Relaxed crystal structures

Ga(NH3)2Cl3 (C2/m), relaxed in r2SCAN+D4:
{"group": "C2/m", "cell": {"a": 10.907, "b": 4.947, "c": 7.423, "beta": 132.06}, "sites": [["Ga", "2a", 0, 0, 0], ["N", "4i", 0.0043, 0, 0.7343], ["H", "4i", 0.1123, 0, 0.4316], ["H", "8j", 0.0645, 0.1672, 0.7465], ["Cl", "2b", 0, 0.5, 0], ["Cl", "4i", 0.2893, 0, 0.2869]]}

GaOCl (Pca21), relaxed in r2SCAN+D4:
{"group": "Pca2_1", "cell": {"a": 5.641, "b": 8.292, "c": 5.062}, "sites": [["Ga", "4a", 0.4173, 0.1055, 0.28], ["O", "4a", 0.3738, 0.0448, 0.629], ["Cl", "4a", 0.5098, 0.3421, 0.1713]]}

GaPH2Cl2 (Imm2), relaxed in r2SCAN+D4:
{"group": "Imm2", "cell": {"a": 3.976, "b": 11.165, "c": 5.358}, "sites": [["Ga", "2a", 0, 0, 0], ["P", "2b", 0.5, 0, 0.2351], ["Cl", "4d", 0, 0.1592, 0.7648], ["H", "4d", 0.5, 0.0984, 0.3986]]}

GaPH3Cl (Cm), relaxed in r2SCAN+D4:
{"group": "Cm", "cell": {"a": 10.655, "b": 3.96, "c": 4.824, "beta": 92.21}, "sites": [["Ga", "2a", 0, 0, 0], ["Cl", "2a", 0.2004, 0, 0.8893], ["H", "2a", 0.9141, 0, 0.7373], ["P", "2a", 0.9849, 0.5, 0.2655], ["H", "2a", 0.0806, 0.5, 0.4755], ["H", "2a", 0.8759, 0.5, 0.4202]]}

GaAsH2Cl2 (Imm2), relaxed in r2SCAN+D4:
{"group": "Imm2", "cell": {"a": 4.125, "b": 11.293, "c": 5.433}, "sites": [["Ga", "2a", 0, 0, 0], ["As", "2b", 0.5, 0, 0.2387], ["Cl", "4d", 0, 0.158, 0.7698], ["H", "4d", 0.5, 0.1026, 0.4117]]}

GaSbH2Cl2 (Imm2), relaxed in r2SCAN+D4:
{"group": "Imm2", "cell": {"a": 4.485, "b": 11.621, "c": 5.59}, "sites": [["Ga", "2a", 0, 0, 0], ["Sb", "2b", 0.5, 0, 0.247], ["Cl", "4d", 0, 0.1539, 0.7748], ["H", "4d", 0.5, 0.1114, 0.4377]]}

CuGaCl4 (P-42c), relaxed in r2SCAN+D4:
{"group": "P-42c", "cell": {"a": 5.319, "c": 10.171}, "sites": [["Cu", "2e", 0, 0, 0], ["Ga", "2b", 0.5, 0, 0.25], ["Cl", "8n", 0.2646, 0.2433, 0.1268]]}

GaAsH2Cl2 (Pmmn), relaxed in r2SCAN+D4:
{"group": "Pmmn", "origin": 1, "cell": {"a": 4.128, "b": 11.322, "c": 5.443}, "sites": [["Ga", "2a", 0, 0, 0.967], ["As", "2b", 0.5, 0, 0.205], ["Cl", "4e", 0, 0.1577, 0.7377], ["H", "4e", 0.5, 0.1018, 0.3788]]}
